Relaxed point defects in Mg8ZnN6 (P63/mcm)

Each is one defect in a periodic cell, named by the atoms that it adds and removes. Nearby atoms may have rearranged, and its site needn't be the most stable one. Unless it was free, the lattice is the bulk crystal's, which may come from another functional.

Au in place of one Mg atom (AuMg47N36Zn6, charge +1), loosely relaxed in r2SCAN:
90
Lattice="8.9121 5.1454 0 0 10.2908 0 0 0 12.1677" pbc="T T T"
N 0.006 0.009 0.017
N 5.946 3.439 0.008
N 2.968 5.137 0.019
N 5.948 6.867 0.031
N 2.963 8.565 0.008
N 5.936 10.285 -0.001
N 8.902 11.996 0.03
Mg 1.999 3.411 0.931
Mg 7.978 6.908 0.93
Mg 4.951 8.596 0.95
Mg 7.887 10.249 0.928
Mg 1.961 10.282 0.948
Mg 4.98 12.001 0.95
Mg 4.929 5.154 0.952
Mg 1.972 6.832 0.953
Mg 7.93 13.758 0.951
N 2.191 3.349 3.039
Mg 5.933 3.455 3.039
Au 0.15 3.602 3.038
Zn 2.976 5.186 3.039
N 4.93 5.168 3.041
N 1.947 6.821 3.041
Mg 5.934 6.894 3.038
N 7.969 6.87 3.039
Mg 2.947 8.54 3.04
N 4.931 8.585 3.04
Zn 0.038 10.294 3.038
N 1.962 10.265 3.041
Zn 5.819 10.292 3.039
N 7.747 10.329 3.039
Mg 3.051 11.894 3.048
N 4.996 12.02 3.04
Mg 8.879 12.033 3.043
N 7.918 13.784 3.039
Mg 1.998 3.413 5.148
Mg 4.93 5.154 5.129
Mg 1.974 6.83 5.129
Mg 7.978 6.907 5.148
Mg 4.951 8.596 5.129
Mg 1.959 10.279 5.134
Mg 4.984 12 5.13
Mg 7.928 13.76 5.128
Mg 7.887 10.247 5.151
N 5.947 6.868 6.05
N 8.902 11.998 6.045
N 0.005 0.009 6.063
N 5.946 3.438 6.073
N 2.968 5.135 6.061
N 2.962 8.564 6.073
N 5.937 10.284 6.081
N 2.979 11.993 6.074
N 0.003 3.425 6.192
Mg 6.966 5.161 7.045
Mg 0.986 1.677 7.078
Mg 3.954 3.452 7.055
Mg 1.019 5.13 7.065
Mg 3.936 6.832 7.05
Mg 0.973 8.591 7.053
Mg 6.901 8.596 7.078
Mg 3.988 10.289 7.054
Mg 6.925 11.976 7.052
N 0.993 1.685 9.122
N 3.961 3.441 9.123
N 1.01 5.143 9.123
Zn 2.971 5.139 9.123
N 6.95 5.149 9.123
N 3.947 6.842 9.123
Mg 0.002 6.852 9.128
Mg 5.933 6.856 9.123
N 0.978 8.58 9.124
Mg 2.968 8.575 9.123
N 6.908 8.581 9.123
Mg 8.908 8.567 9.125
Zn 0.001 10.286 9.123
N 3.976 10.284 9.122
Zn 5.941 10.292 9.123
Mg 2.98 12.004 9.124
N 6.926 11.99 9.124
Mg 5.95 13.724 9.122
Mg 0.985 1.676 11.167
Mg 3.956 3.453 11.191
Mg 1.022 5.129 11.181
Mg 6.967 5.16 11.201
Mg 3.936 6.833 11.196
Mg 0.974 8.592 11.196
Mg 6.9 8.595 11.168
Mg 3.989 10.288 11.191
Mg 6.923 11.977 11.196
N 0.003 3.427 12.053
N 2.978 11.992 12.166

Au in place of one Mg atom (AuMg47N36Zn6, charge +3), loosely relaxed in r2SCAN:
90
Lattice="8.9121 5.1454 0 0 10.2908 0 0 0 12.1677" pbc="T T T"
N 0.007 0.008 0.009
N 5.944 3.436 0.019
N 2.962 5.14 0.01
N 2.97 8.571 0.023
N 5.943 10.284 0
Mg 1.975 3.427 0.9
Mg 4.926 5.159 0.937
Mg 1.963 6.832 0.94
Mg 7.956 6.88 0.903
Mg 4.98 8.578 0.939
Mg 1.969 10.311 0.94
Mg 7.901 10.271 0.899
Mg 4.964 11.991 0.938
Mg 7.94 13.745 0.938
N 2.072 3.415 3.03
Mg 5.94 3.443 2.989
Au 0.039 3.515 3.029
N 4.915 5.137 3.035
Zn 2.989 5.216 3.026
N 1.96 6.83 3.032
N 7.974 6.829 3.034
Mg 2.966 8.559 2.985
N 4.967 8.577 3.034
Zn 0.063 10.247 3.03
N 1.971 10.291 3.035
Zn 5.805 10.291 3.029
N 7.789 10.318 3.032
N 4.992 12.011 3.035
N 7.918 13.783 3.036
Mg 5.923 6.856 3.084
Mg 3.029 11.95 3.085
Mg 8.897 12.049 3.087
Mg 4.925 5.124 5.132
Mg 1.997 6.848 5.123
Mg 4.946 8.598 5.129
Mg 1.965 10.272 5.129
Mg 4.996 12.006 5.131
Mg 7.909 13.767 5.134
Mg 1.959 3.447 5.164
Mg 7.979 6.884 5.165
Mg 7.893 10.248 5.166
N 5.949 6.859 6.021
N 2.975 12.005 6.03
N 8.902 12.001 6.016
N 0.003 0.007 6.062
N 5.942 3.435 6.104
N 2.964 5.139 6.057
N 2.968 8.57 6.091
N 5.941 10.286 6.069
N 0.001 3.43 6.205
Mg 3.938 3.443 7.038
Mg 1.02 5.168 7.046
Mg 6.957 5.164 7.035
Mg 3.951 6.824 7.033
Mg 0.964 8.591 7.031
Mg 3.99 10.301 7.033
Mg 6.93 11.975 7.04
Mg 1.002 1.666 7.056
Mg 6.888 8.586 7.053
N 0.989 1.678 9.11
Mg 0.001 3.423 9.062
N 3.951 3.456 9.119
Zn 2.968 5.13 9.114
N 1.023 5.16 9.11
N 6.963 5.151 9.12
N 3.944 6.832 9.118
N 0.978 8.599 9.117
Mg 2.971 8.571 9.087
N 6.907 8.595 9.11
N 3.992 10.29 9.117
Zn 5.938 10.282 9.115
N 6.916 11.981 9.12
Mg 5.945 13.72 9.08
Zn 8.907 15.422 9.115
Mg 5.934 6.852 9.158
Mg 2.98 12.001 9.159
Mg 8.906 12.007 9.16
Mg 0.969 1.683 11.165
Mg 3.964 3.459 11.204
Mg 1.022 5.131 11.173
Mg 6.962 5.137 11.207
Mg 3.925 6.838 11.203
Mg 0.99 8.607 11.205
Mg 6.921 8.603 11.169
Mg 3.996 10.271 11.203
Mg 6.903 11.988 11.201
N 0.002 3.429 12.057
N 2.974 12.004 12.144
N 5.949 6.86 12.159
N 8.905 12 12.157

Au in place of one Mg atom (AuMg47N36Zn6, charge -1), loosely relaxed in r2SCAN:
90
Lattice="8.9121 5.1454 0 0 10.2908 0 0 0 12.1677" pbc="T T T"
N 2.969 5.195 0
N 5.922 10.317 0.004
N 5.894 6.886 0.109
N 8.899 12.031 0.12
Mg 1.957 3.505 0.902
Mg 7.972 6.851 0.915
Mg 7.871 10.248 0.945
Mg 4.994 12.075 0.929
Mg 7.856 13.849 0.944
Mg 4.905 5.1 0.98
Mg 2.069 6.909 0.98
Mg 4.871 8.663 0.994
Au 2.307 9.641 1.23
Mg 2.923 11.953 2.75
Mg 8.904 12.025 2.796
Mg 5.947 6.861 2.86
Zn 0.004 0.005 3.013
N 1.982 3.417 2.992
Zn 2.956 5.123 3.036
N 4.931 5.153 3.045
N 7.933 6.851 3.011
Zn 5.925 10.31 3.014
N 7.902 10.306 3.018
N 4.92 12.003 3.011
N 7.912 13.745 3.027
N 1.976 6.821 3.076
N 4.981 8.581 3.088
Mg 8.905 8.582 3.118
Mg 5.925 3.427 3.207
N 1.948 10.282 3.222
Mg 2.991 8.528 3.411
Mg 2.032 3.387 5.078
Mg 4.911 5.22 5.111
Mg 1.88 6.746 5.128
Mg 7.906 6.814 5.096
Mg 5.086 8.573 5.14
Mg 7.896 10.356 5.084
Mg 4.873 11.934 5.083
Mg 8.001 13.717 5.096
Mg 1.939 10.384 5.195
N 5.93 3.424 5.968
N 2.968 8.564 5.95
N 8.91 8.569 5.986
N 2.951 5.129 6.079
N 8.904 5.149 6.1
N 5.948 10.292 6.088
N 2.964 1.716 6.181
N 5.949 6.866 6.19
N 8.899 11.993 6.191
Mg 3.977 3.474 7.035
Mg 6.959 5.083 7.032
Mg 3.852 6.889 7.039
Mg 6.852 12.004 7.036
Mg 0.91 1.73 7.113
Mg 0.997 5.023 7.077
Mg 1.03 8.635 7.073
Mg 7.024 8.649 7.082
Mg 3.983 10.226 7.079
Mg 5.927 6.879 8.882
Mg 8.908 12.006 8.943
Mg 2.975 1.74 9.039
N 3.956 3.471 9.085
N 0.982 5.131 9.143
Zn 2.951 5.162 9.088
N 6.906 5.157 9.083
N 3.942 6.858 9.087
N 0.962 8.59 9.121
N 6.934 8.585 9.142
N 3.971 10.304 9.128
Zn 5.935 10.289 9.139
N 6.918 11.996 9.116
N 0.992 1.684 9.176
Mg 5.937 3.434 9.224
Zn 8.875 5.154 9.172
Mg 2.956 8.588 9.414
Mg 0.012 3.398 9.48
Mg 3.916 3.499 11.155
Mg 6.873 5.227 11.151
Mg 1.023 5.272 11.207
Mg 4.031 6.761 11.153
Mg 0.868 8.637 11.208
Mg 6.796 8.574 11.207
Mg 3.961 10.422 11.211
Mg 6.959 11.985 11.193
Mg 1.114 1.512 11.299
N 3.017 8.498 11.718
N 8.733 5.167 12.037
N 3.049 1.879 12.131
N 5.924 3.469 12.066
N 8.89 8.605 12.051

Au in place of one Mg atom (AuMg47N36Zn6, atomic moments summing to 0.8 μB), relaxed in r2SCAN:
90
Lattice="8.9121 5.1454 0 0 10.2908 0 0 0 12.1677" pbc="T T T"
N 2.972 5.097 -0.001
N 5.935 10.268 0.004
N 3.06 8.409 0.074
N 8.906 8.556 0.155
N 5.902 13.696 0.166
Mg 7.844 6.729 0.941
Mg 1.934 6.758 0.913
Mg 5.051 8.501 0.936
Mg 7.884 10.37 0.949
Mg 8.01 13.72 0.918
Mg 2.087 3.395 0.986
Mg 4.903 5.231 0.977
Mg 4.874 11.906 0.995
Au 2.3 10.955 1.222
Mg 2.938 8.63 2.643
Mg 5.953 3.441 2.795
Mg 8.909 8.562 2.776
Zn 0.011 0.007 3.008
N 4.933 5.147 3.049
N 7.92 6.837 3.028
N 1.987 6.881 3.003
N 4.933 8.593 3.017
Zn 5.938 10.284 3.027
N 7.907 10.283 3.031
N 7.942 13.743 3.016
N 1.983 3.487 3.082
Zn 2.968 5.187 3.055
N 4.994 12.007 3.089
Mg 0 6.86 3.191
N 1.952 10.297 3.197
Mg 5.933 6.872 3.277
Mg 3.003 1.774 3.433
Mg 1.873 3.559 5.138
Mg 4.922 5.047 5.117
Mg 2.069 6.926 5.09
Mg 8.032 6.877 5.103
Mg 4.852 8.67 5.09
Mg 7.9 10.205 5.1
Mg 5.114 12.029 5.147
Mg 7.884 13.79 5.106
Mg 1.955 10.182 5.186
N 2.978 1.725 5.928
N 5.941 6.864 5.923
N 0.007 6.87 5.953
N 2.962 5.163 6.081
N 0.004 10.288 6.096
N 5.954 10.291 6.09
N 2.968 8.583 6.242
N 8.907 8.586 6.23
N 5.956 13.719 6.239
Mg 3.844 3.398 7.043
Mg 6.97 5.237 7.038
Mg 4.02 6.793 7.036
Mg 6.832 8.559 7.04
Mg 1.053 1.636 7.073
Mg 1.011 5.285 7.075
Mg 0.883 8.553 7.107
Mg 4.003 10.387 7.078
Mg 7.048 11.91 7.084
Mg 5.936 13.701 8.844
Mg 0.002 3.43 8.898
Mg 2.982 8.554 8.935
N 0.965 1.689 9.127
N 3.95 3.432 9.099
Zn 2.962 5.127 9.098
N 6.916 5.135 9.091
N 0.998 5.157 9.139
N 3.961 6.819 9.096
N 6.927 8.585 9.12
N 3.982 10.274 9.132
Zn 5.942 10.287 9.147
N 6.941 11.991 9.148
Zn 8.877 5.125 9.185
N 1.002 8.608 9.182
Mg 5.943 6.861 9.316
Mg 2.963 11.99 9.448
Mg 0.02 6.891 9.511
Mg 0.86 1.663 11.217
Mg 4.047 3.523 11.172
Mg 1.03 4.99 11.206
Mg 6.886 5.033 11.166
Mg 3.885 6.813 11.167
Mg 7 8.619 11.197
Mg 3.97 10.13 11.222
Mg 6.789 12.014 11.213
Mg 1.147 8.779 11.309
N 3.013 1.78 11.719
N 8.75 5.125 12.044
N 5.933 6.827 12.009
N 8.904 11.981 12.017

Au in place of one Mg atom (AuMg47N36Zn6, charge +2, atomic moments summing to 0.7 μB), loosely relaxed in r2SCAN:
90
Lattice="8.9121 5.1454 0 0 10.2908 0 0 0 12.1677" pbc="T T T"
N 3.019 5.199 0.027
N 5.954 10.31 0.023
N 3.096 1.911 0.14
N 0.032 6.84 0.135
N 5.989 6.887 0.155
N 0.298 0.471 0.694
Mg 5.099 12.065 0.934
Mg 1.963 3.627 0.992
Mg 4.942 5.08 1.035
Mg 2.146 6.855 1.042
Mg 4.903 8.658 1.001
Mg 7.924 10.255 0.97
Mg 7.791 13.598 0.955
Mg 7.921 7.221 1.068
Au 2.116 9.737 1.435
Mg 2.977 11.984 2.515
Zn 8.734 5.181 2.939
Mg 0.051 6.852 2.882
Mg 5.946 6.853 2.947
Zn 5.977 10.309 3.029
N 4.926 11.967 3.024
N 7.953 13.724 3.023
N 2.016 3.368 3.056
Zn 3.017 5.071 3.133
N 4.975 5.135 3.089
N 2.018 6.771 3.114
N 7.945 6.918 3.119
N 4.993 8.603 3.085
N 7.935 10.305 3.056
Mg 5.937 13.691 3.302
Mg 0.051 3.474 3.356
Mg 3.061 8.413 3.476
Mg 2.124 3.343 5.131
Mg 7.896 10.397 5.14
Mg 4.866 11.908 5.096
Mg 8.04 13.707 5.121
Mg 4.956 5.211 5.154
Mg 1.892 6.707 5.169
Mg 7.903 6.813 5.179
Mg 5.129 8.597 5.165
Mg 1.96 10.416 5.291
N 2.97 8.599 5.832
N 5.968 13.71 5.932
N 0.032 3.423 5.969
N 2.996 5.117 6.097
N 0.035 10.291 6.099
N 5.96 10.3 6.107
N 0.014 6.855 6.23
N 5.97 6.865 6.235
N 2.984 11.985 6.249
Mg 3.901 6.858 7.047
Mg 6.842 12.022 7.044
Mg 4.045 3.484 7.073
Mg 1.045 4.996 7.081
Mg 6.996 5.048 7.07
Mg 1.046 8.611 7.074
Mg 7.041 8.675 7.092
Mg 4.041 10.238 7.108
Mg 0.9 1.752 7.161
Mg 0.013 6.826 8.882
Mg 5.975 6.875 8.88
Mg 3.006 1.737 9.001
N 3.991 3.463 9.127
N 1.026 5.123 9.139
N 6.973 5.148 9.131
Zn 2.99 5.157 9.108
N 3.988 6.853 9.112
N 1.019 8.548 9.126
N 6.948 8.595 9.135
Zn 5.944 10.292 9.134
N 6.944 11.984 9.099
N 1.016 1.691 9.246
Zn 0.04 10.27 9.201
N 3.988 10.307 9.171
Mg 3.019 8.586 9.345
Mg 5.976 13.711 9.284
Mg 0.012 3.422 9.431
Mg 6.998 11.898 11.139
Mg 3.936 3.489 11.203
Mg 6.799 5.25 11.169
Mg 1.065 5.255 11.193
Mg 4.06 6.777 11.191
Mg 1.017 8.359 11.165
Mg 6.806 8.611 11.175
Mg 1.235 1.775 11.318
Mg 3.944 10.418 11.271
N 8.769 15.152 11.916
N 0.025 3.503 12.039
N 3.056 8.489 11.957
N 5.979 3.456 12.054
